Relaxed surfaces of CaBa2B2N4 (C2/m)

Miller indices refer to the conventional cell with roughly a = 7.7 Å, b = 11.1 Å, c = 10.7 Å, beta = 93.6°. A slab's termination, or an adsorbate's site, needn't be the most stable one. Unless it was free, the lattice is the bulk crystal's, which may come from another functional.

A (001) slab (6 B, 6 Ba, 3 Ca and 12 N atoms), relaxed in r2SCAN+rVV10 with the first 12 atoms held:
27
Lattice="6.8044 0 0 -2.4873 6.3335 0 0 0 24.6681" pbc="T T F"
Ba 1.245 1.826 10.624
Ca 3.288 4.824 10.666
B 4.68 1.642 10.884
B -0.182 4.956 10.884
N 5.451 0.896 11.691
N -1.159 5.401 11.691
N 2.913 4.274 13.316
Ca 0 0 13.439
Ba 3.402 0 13.439
Ba -1.244 3.167 13.439
B 2.159 3.167 13.439
N 1.404 2.06 13.562
N 0.89 1.305 8.003
B 0.14 0.205 8.143
Ba 3.72 0.216 8.298
Ba -1.159 3.542 8.298
N 3.707 5.439 8.403
N 3.977 2.374 9.986
N 0.756 4.57 9.986
N 5.552 0.928 15.148
N -1.165 5.507 15.148
B 4.513 1.503 15.797
B -0.251 4.75 15.797
Ca 1.13 1.658 15.917
N 3.405 2.075 16.225
N 0.687 3.928 16.225
Ba 3.181 4.668 16.448

A (100) slab (18 B, 18 Ba, 9 Ca and 36 N atoms), relaxed in r2SCAN+rVV10 with the first 35 atoms held:
81
Lattice="10.5999 0 0 0 11.2449 0 0 0 27.4185" pbc="T T F"
Ba 2.717 5.622 11.665
Ca 7.716 5.622 11.726
Ba 5.19 2.811 11.796
Ba 10.49 2.811 11.796
Ba 5.19 8.434 11.796
Ba 10.49 8.434 11.796
Ca 2.663 0 11.866
Ba 7.662 0 11.927
N 10.579 0 12.379
N 5.403 5.622 12.41
N 3.124 1.872 13.531
N 3.124 9.373 13.531
N 8.635 4 13.587
N 8.635 7.245 13.587
B 10.379 0 13.709
B 2.34 2.942 13.696
B 7.819 2.942 13.722
B 5.079 5.622 13.709
Ca 10.379 5.622 13.709
B 2.34 8.303 13.696
B 7.819 8.303 13.722
N 1.524 4 13.832
N 1.524 7.245 13.832
N 7.034 1.872 13.887
N 7.034 9.373 13.887
N 10.18 0 15.04
N 4.756 5.622 15.009
Ba 2.497 0 15.491
Ca 7.496 0 15.552
Ba 4.969 2.811 15.622
Ba 10.269 2.811 15.622
Ba 4.969 8.434 15.622
Ba 10.269 8.434 15.622
Ca 2.442 5.622 15.692
Ba 7.442 5.622 15.753
Ba 1.586 3.501 7.986
Ba 4.991 7.957 8.12
Ba 7.972 5.14 8.302
Ca 7.592 10.943 8.43
N 5.431 10.362 8.529
N 10.45 5.073 8.664
N 8.743 1.37 9.459
N 7.191 7.218 9.687
B 7.953 8.333 9.72
B 5.13 10.879 9.744
B 8.118 2.501 9.832
N 8.67 9.47 9.803
N 3.437 7.595 9.918
Ca 0.057 11.132 9.914
N 1.605 1.571 10.038
N 3.269 3.603 9.981
B 10.454 5.428 9.966
B 2.552 8.612 10.017
B 2.56 2.487 10.161
N 1.709 9.603 10.234
N 7.565 3.625 10.294
N 5.01 0.038 11.015
N 10.392 5.67 11.274
N 10.366 5.67 16.144
N 5.148 0.038 16.403
N 2.594 3.625 17.124
N 8.45 9.603 17.185
B 7.599 2.487 17.258
N 8.554 1.571 17.38
N 6.89 3.603 17.438
B 7.607 8.612 17.402
B 10.305 5.428 17.453
N 6.722 7.595 17.501
Ca 10.101 11.132 17.505
B 2.041 2.501 17.586
N 1.489 9.47 17.616
N 2.968 7.218 17.731
B 2.206 8.333 17.699
B 5.029 10.879 17.675
N 1.416 1.37 17.959
N 10.309 5.073 18.754
N 4.727 10.362 18.89
Ca 2.567 10.943 18.989
Ba 2.187 5.14 19.117
Ba 5.168 7.957 19.298
Ba 8.572 3.501 19.432

A (110) slab (12 B, 12 Ba, 6 Ca and 24 N atoms), relaxed in r2SCAN+rVV10 with the first 20 atoms held:
54
Lattice="6.8044 0 0 -0.3436 10.5943 0 0 0 28.6465" pbc="T T F"
Ca 0 0 12.163
Ba 3.402 0 12.163
B -0.172 5.297 12.163
Ba 3.23 5.297 12.163
N 5.108 8.805 12.975
N 5.476 1.702 13.177
N 0.569 4.998 13.238
B 4.499 2.487 13.66
B 4.336 7.964 13.682
Ca 1.029 2.698 13.803
Ba 0.901 7.695 13.853
N 3.497 3.239 14.126
N 1.404 0.024 14.226
N 3.57 7.154 14.42
Ba 5.389 5.147 15.326
B 1.815 10.444 15.326
Ba 5.217 10.444 15.326
N 0.403 3.139 16.232
N 2.57 10.269 16.426
N 0.477 7.054 16.527
N 3.732 0.955 8.832
Ba 1.316 0.141 8.956
Ba 1.208 5.678 9.166
B 4.674 0.181 9.347
N 2.537 3.832 10.08
N 5.291 10.231 10.116
N 2.993 7.252 10.235
Ba 5.252 2.767 10.489
B 1.882 2.789 10.604
B 2.042 8.107 10.621
Ca 5.296 7.946 10.756
N 5.984 5.576 10.999
N 1.047 8.914 11.009
N 1.222 1.757 11.146
B 6.449 2.299 16.938
Ba 2.936 2.631 16.92
Ca 2.959 7.59 16.865
B 6.322 7.841 17.038
N 3.483 5.289 17.318
N 5.372 8.67 17.51
N 5.67 1.408 17.581
B 4.312 5.087 18.346
Ca 3.893 10.273 18.404
Ba 0.607 10.299 18.724
Ba 0.981 5.227 18.751
N 2.758 8.389 19.188
N 5.148 4.878 19.368
N 3.348 1.475 19.584
Ca 5.43 2.617 19.719
N 0.933 2.55 19.811
B 2.18 2.088 19.851
B 1.686 7.948 19.866
Ba 4.842 7.229 20.442
N 0.516 7.572 20.351

A (112) slab (18 B, 18 Ba, 9 Ca and 36 N atoms), relaxed in r2SCAN+rVV10 with the first 36 atoms held:
81
Lattice="6.8044 0 0 -2.1733 16.8956 0 0 0 29.2692" pbc="T T F"
N 1.134 3.144 12.146
Ca -0.801 10.435 12.087
N 4.062 14.388 12.46
N 1.667 10.552 12.707
Ca 2.487 4.937 12.948
Ba 5.89 4.937 12.948
Ba 1.401 13.385 12.948
B 4.803 13.385 12.948
N 1.134 16.219 13.188
N -1.26 12.382 13.435
N 3.841 6.731 13.749
Ca 3.602 16.336 13.808
B 4.612 7.818 13.911
Ba 1.243 8.124 13.998
N 5.378 8.908 14.028
B 0.132 16.369 14.06
N 3.891 3.408 14.333
Ba 1.244 2.469 14.931
B 4.646 2.469 14.931
N 1.159 5.306 14.894
Ba 3.559 10.916 14.931
N -0.845 16.527 14.968
N 5.4 1.529 15.529
B 0.182 5.464 15.802
N 1.741 12.925 15.834
Ba -0.929 13.709 15.864
B 2.506 14.015 15.951
Ca 3.516 5.497 16.054
N 3.278 15.102 16.113
N 1.574 9.451 16.427
N 5.984 5.614 16.674
Ca 0 0 16.914
Ba 3.402 0 16.914
Ba -1.087 8.448 16.914
B 2.316 8.448 16.914
N -1.353 11.281 17.155
Ba 5.909 6.396 7.687
B 2.721 7.18 8.087
N 1.646 6.416 8.235
N 3.731 8.075 8.167
Ba 1.418 9.686 8.928
Ca 4.933 9.811 9.048
N 5.884 4.617 9.424
N -0.588 11.585 9.699
B 0.215 12.652 9.929
Ca 1.349 4.719 9.991
B 4.745 4.524 10.096
Ba 3.667 13.058 10.108
N 1.007 13.683 10.244
N -0.478 8.388 10.296
N 3.391 10.359 10.657
N 3.672 4.54 10.909
B 0.281 7.45 10.913
Ba 3.728 7.377 10.989
Ba -0.764 15.859 11.261
N 1.043 6.568 11.571
B 2.53 10.452 11.707
N 6.485 0.898 11.927
Ba 3.906 1.884 12.009
B 0.404 2.027 11.965
N 3.047 7.398 17.322
N 1.369 1.869 17.525
B 2.145 2.939 17.721
N 2.914 4.023 17.739
Ca 1.182 11.614 17.745
B 4.406 11.505 17.98
Ba 5.48 3.257 18.177
N -0.957 15.687 18.415
N 3.325 11.792 18.69
N 0.85 13.766 18.692
B -0.064 14.717 18.672
N 5.506 0.493 18.895
Ba 1.579 5.737 19.029
Ba 3.34 14.335 19.21
B 4.458 0.686 19.72
Ca 1.111 0.961 19.723
N 3.347 0.934 20.406
N 1.09 3.407 20.619
N 5.373 4.286 20.668
B -0.174 3.85 20.787
Ba 3.418 3.07 21.734
